Relaxed surfaces of ErNiBC (P4/nmm)

Miller indices refer to the conventional cell with roughly a = 3.6 Å, c = 7.5 Å. A slab's termination, or an adsorbate's site, needn't be the most stable one. Unless it was free, the lattice is the bulk crystal's, which may come from another functional.

A (001) slab (2 B, 2 C, 2 Er and 2 Ni atoms), relaxed in RPBE:
8
Lattice="3.5795 0 0 0 3.5795 0 0 0 20.536" pbc="T T F"
C 2.685 2.685 7.609
Er 0.895 0.895 7.754
B 2.685 2.685 9.107
Ni 2.685 0.895 10.268
Ni 0.895 2.685 10.268
B 0.895 0.895 11.429
Er 2.685 2.685 12.782
C 0.895 0.895 12.927

A (001) slab with C added as an adsorbate (4 B, 5 C, 4 Er and 4 Ni atoms), relaxed in RPBE with the first 10 atoms held:
17
Lattice="3.5795 3.5795 0 -3.5795 3.5795 0 0 0 20.536" pbc="T T F"
C -0.895 2.685 6.359
C 2.685 2.685 6.359
Er 0.895 0.895 6.504
Er 0.895 4.474 6.504
B -0.895 2.685 7.857
B 2.685 2.685 7.857
Ni -0.895 0.895 9.018
Ni -2.685 2.685 9.018
Ni 0.895 2.685 9.018
Ni -0.895 4.474 9.018
B 0.898 4.469 9.991
B -2.683 4.472 10.208
C 0.88 4.502 11.478
C 0.87 0.941 11.717
Er -0.918 2.721 11.679
Er 2.671 2.716 11.674
C 0.841 4.573 12.784

A (001) slab with O added as an adsorbate (4 B, 4 C, 4 Er, 4 Ni and 1 O atoms), relaxed in RPBE with the first 10 atoms held:
17
Lattice="3.5795 3.5795 0 -3.5795 3.5795 0 0 0 20.536" pbc="T T F"
C -0.895 2.685 6.359
C 2.685 2.685 6.359
Er 0.895 0.895 6.504
Er 0.895 4.474 6.504
B -0.895 2.685 7.857
B 2.685 2.685 7.857
Ni -0.895 0.895 9.018
Ni -2.685 2.685 9.018
Ni 0.895 2.685 9.018
Ni -0.895 4.474 9.018
B 0.895 4.466 10.141
B 0.895 0.918 10.159
Er -0.851 2.67 11.548
Er 2.64 2.67 11.548
C 0.895 4.565 11.623
C -2.685 4.361 11.716
O 0.895 1.782 12.705

A (001) slab with O added as an adsorbate (4 B, 4 C, 4 Er, 4 Ni and 1 O atoms), relaxed in RPBE with the first 10 atoms held:
17
Lattice="3.5795 3.5795 0 -3.5795 3.5795 0 0 0 20.536" pbc="T T F"
C -0.895 2.685 6.359
C 2.685 2.685 6.359
Er 0.895 0.895 6.504
Er 0.895 4.474 6.504
B -0.895 2.685 7.857
B 2.685 2.685 7.857
Ni -0.895 0.895 9.018
Ni -2.685 2.685 9.018
Ni 0.895 2.685 9.018
Ni -0.895 4.474 9.018
B 0.916 0.916 10.165
B 0.885 4.464 10.153
Er 2.654 2.654 11.507
Er -0.889 2.69 11.585
C 0.909 4.489 11.644
C 0.795 0.795 11.693
O 1.368 1.368 12.804
